Relaxed crystal structures

Nd2SiP (Cmcm), relaxed in HSE06:
{"group": "Cmcm", "cell": {"a": 4.297, "b": 23.254, "c": 4.013}, "sites": [["Nd", "4c", 0, 0.0672, 0.25], ["Nd", "4c", 0, 0.3114, 0.25], ["Si", "4c", 0, 0.4666, 0.25], ["P", "4c", 0, 0.1881, 0.25]]}

Sc2TlP (R-3m), relaxed in HSE06:
{"group": "R-3m", "cell": {"a": 3.653, "c": 22.811}, "sites": [["Sc", "6c", 0, 0, 0.2314], ["Tl", "3a", 0, 0, 0], ["P", "3b", 0, 0, 0.5]]}

Be2PH (Pm), relaxed in HSE06:
{"group": "Pm", "cell": {"a": 4.604, "b": 3.508, "c": 5.787, "beta": 110.23}, "sites": [["Be", "1a", 0, 0, 0], ["Be", "1a", 0.4335, 0, 0.7757], ["Be", "1b", 0.071, 0.5, 0.3107], ["Be", "1b", 0.6104, 0.5, 0.3095], ["P", "1a", 0.374, 0, 0.386], ["P", "1b", 0.6923, 0.5, 0.9668], ["H", "1a", 0.1385, 0, 0.8141], ["H", "1b", 0.9182, 0.5, 0.4913]]}

Be2PH (R-3m), relaxed in HSE06:
{"group": "R-3m", "cell": {"a": 3.489, "c": 13.674}, "sites": [["H", "3a", 0, 0, 0], ["P", "3b", 0, 0, 0.5], ["Be", "6c", 0, 0, 0.1032]]}

Nd2GeP (Cmcm), relaxed in HSE06:
{"group": "Cmcm", "cell": {"a": 4.315, "b": 23.208, "c": 4.074}, "sites": [["Nd", "4c", 0, 0.0673, 0.25], ["Nd", "4c", 0, 0.3113, 0.25], ["Ge", "4c", 0, 0.462, 0.25], ["P", "4c", 0, 0.1881, 0.25]]}

La2SiP (Cmcm), relaxed in HSE06:
{"group": "Cmcm", "cell": {"a": 4.4, "b": 24.054, "c": 4.088}, "sites": [["La", "4c", 0, 0.0676, 0.25], ["La", "4c", 0, 0.3102, 0.25], ["Si", "4c", 0, 0.4686, 0.25], ["P", "4c", 0, 0.1879, 0.25]]}
